Relaxed surfaces of InNNi3 (Pm-3m)

Miller indices refer to the conventional cell with roughly a = 3.8 Å. A slab's termination, or an adsorbate's site, needn't be the most stable one. Unless it was free, the lattice is the bulk crystal's, which may come from another functional.

A (100) slab with Cl added as an adsorbate (ClIn12N12Ni36), relaxed in RPBE with the first 32 atoms held:
61
Lattice="7.8232 0 0 0 7.8232 0 0 0 24.119" pbc="T T F"
N 1.956 1.956 5.906
N 5.867 1.956 5.906
N 1.956 5.867 5.906
N 5.867 5.867 5.906
Ni 1.956 0 6.005
Ni 5.867 0 6.005
Ni 0 1.956 6.005
Ni 3.912 1.956 6.005
Ni 1.956 3.912 6.005
Ni 5.867 3.912 6.005
Ni 0 5.867 6.005
Ni 3.912 5.867 6.005
In 0 0 7.846
In 3.912 0 7.846
In 0 3.912 7.846
In 3.912 3.912 7.846
Ni 1.956 1.956 7.872
Ni 5.867 1.956 7.872
Ni 1.956 5.867 7.872
Ni 5.867 5.867 7.872
Ni 1.956 0 9.832
Ni 5.867 0 9.832
Ni 0 1.956 9.832
N 1.956 1.956 9.832
Ni 3.912 1.956 9.832
N 5.867 1.956 9.832
Ni 1.956 3.912 9.832
Ni 5.867 3.912 9.832
Ni 0 5.867 9.832
N 1.956 5.867 9.832
Ni 3.912 5.867 9.832
N 5.867 5.867 9.832
In 0.013 0.013 11.804
In 3.898 0.013 11.804
Ni 1.956 1.956 11.819
Ni 5.867 1.956 11.777
In 0.013 3.898 11.804
In 3.898 3.898 11.804
Ni 1.956 5.867 11.777
Ni 5.867 5.867 11.769
Ni 5.867 0 13.67
N 5.867 1.956 13.726
Ni 5.867 3.912 13.67
Ni 0 5.867 13.67
N 1.956 5.867 13.726
Ni 3.912 5.867 13.67
N 5.867 5.867 13.728
Ni 1.956 0.002 13.785
Ni 0.002 1.956 13.785
N 1.956 1.956 13.816
Ni 3.91 1.956 13.785
Ni 1.956 3.91 13.785
Ni 5.867 1.956 15.578
Ni 1.956 5.867 15.578
Ni 5.867 5.867 15.59
Ni 1.956 1.956 15.679
In 3.943 3.943 15.982
In 7.792 3.943 15.982
In 3.943 7.792 15.982
In 7.792 7.792 15.982
Cl 1.956 1.956 17.933

A (100) slab with Cl added as an adsorbate (ClIn12N12Ni36), relaxed in RPBE with the first 32 atoms held:
61
Lattice="7.8232 0 0 0 7.8232 0 0 0 24.119" pbc="T T F"
N 1.956 1.956 5.906
N 5.867 1.956 5.906
N 1.956 5.867 5.906
N 5.867 5.867 5.906
Ni 1.956 0 6.005
Ni 5.867 0 6.005
Ni 0 1.956 6.005
Ni 3.912 1.956 6.005
Ni 1.956 3.912 6.005
Ni 5.867 3.912 6.005
Ni 0 5.867 6.005
Ni 3.912 5.867 6.005
In 0 0 7.846
In 3.912 0 7.846
In 0 3.912 7.846
In 3.912 3.912 7.846
Ni 1.956 1.956 7.872
Ni 5.867 1.956 7.872
Ni 1.956 5.867 7.872
Ni 5.867 5.867 7.872
Ni 1.956 0 9.832
Ni 5.867 0 9.832
Ni 0 1.956 9.832
N 1.956 1.956 9.832
Ni 3.912 1.956 9.832
N 5.867 1.956 9.832
Ni 1.956 3.912 9.832
Ni 5.867 3.912 9.832
Ni 0 5.867 9.832
N 1.956 5.867 9.832
Ni 3.912 5.867 9.832
N 5.867 5.867 9.832
In 0 0.021 11.798
In 3.912 0.017 11.809
Ni 1.953 1.956 11.804
Ni 5.87 1.956 11.804
In 0 3.891 11.798
In 3.912 3.895 11.809
Ni 1.966 5.867 11.77
Ni 5.857 5.867 11.77
Ni 0 5.867 13.604
N 1.964 5.867 13.71
Ni 3.912 5.867 13.653
N 5.859 5.867 13.71
Ni 1.952 0.006 13.774
Ni 5.871 0.006 13.774
Ni 0 1.956 13.773
N 1.959 1.956 13.789
Ni 3.912 1.956 13.759
N 5.864 1.956 13.789
Ni 1.952 3.906 13.774
Ni 5.871 3.906 13.774
Ni 1.868 1.956 15.633
Ni 5.955 1.956 15.633
Ni 2.033 5.867 15.574
Ni 5.79 5.867 15.574
In 0 4.092 15.914
In 0 7.642 15.914
In 3.912 0.01 16.015
In 3.912 3.901 16.015
Cl 0 1.956 17.8
